Computed properties of Nb6RuSn (Pm-3)

Nb6RuSn was built from Nb6IrSn (Pm-3; itself a constructed crystal) by replacing Ir by Ru.

Method
Our DFT code relaxed the cell in r2SCAN, with our DFT code's soft PAW datasets, plane waves to 500 eV, Gaussian smearing of 0.1 eV. A copy was also relaxed with the hybrid HSE06 (our DFT code) and PBEsol (our DFT code).

Computing times, on virtual CPUs of a shared AMD EPYC server
Method | k-points | One run
r2SCAN (our DFT code) | 7×7×7 | 46 s on 1 CPU
PBEsol (our DFT code) | 7×7×7 | 24 s on 1 CPU
r2SCAN+SOC (our DFT code) | 7×7×7 | 71 s on 1 CPU
OFR2 (VASP) | 7×7×7 | not given
HSEsol (our DFT code) | 6×6×6 | 52 s on 4 CPUs
HSE06 (our DFT code) | 6×6×6 | 50 s on 4 CPUs
One run is the wall time to compute the 8-atom cell from scratch, at fixed geometry with those k-points, plus any analysis of its bands, orbitals and charges, which differs between methods.

The resistivity is only the part that phonons cause in a perfect, ordered crystal, by the Boltzmann equation with harmonic phonons and no thermal expansion. In tests, half of 74 compounds measured 1.1 to 2 times r2SCAN's value, or 1.2 to 2.1 times PBEsol's, in part from their defects. A quarter measured more, carbides often several times as much, and a few about a third less than was computed. With a mean free path under about 3 nm a real metal's resistivity begins to saturate. That is left out, and may be why PBEsol puts titanium's and vanadium's about 25% high. Vanadium's is 60% high in r2SCAN, which makes its coupling too strong. HSE06 tends to make a metal's bands too wide and its moments too large, so a GGA is often nearer to measurement.

Structure
{"space_group": "Pm-3 (No. 200)", "abc_angstrom": [5.22, 5.22, 5.22], "angles": [90, 90, 90], "sites": [["Nb", "6f", 0, 0.5, 0.2413], ["Sn", "1b", 0.5, 0.5, 0.5], ["Ru", "1a", 0, 0, 0]]}

Properties
Property | r2SCAN | HSE06 | PBEsol
Formation energy (eV/atom) | −0.210 | −0.253 | −0.192
Volume per atom (Å³) | 17.78 | 17.52 | 17.36
Resistivity from phonons at 300 K (mean over directions), in μΩ cm | 69 | n/a | 70
Bulk modulus (GPa) | n/a | n/a | 199

It has no band gap in r2SCAN, and the states at the Fermi level are mainly Nb d. It has none in HSEsol or HSE06 either. The machine-learned potential PET-MAD-S 1.6 disagrees on the bulk modulus, giving 149 GPa.

Stability
At 0 K, r2SCAN finds no imaginary vibration in a supercell of 64 atoms.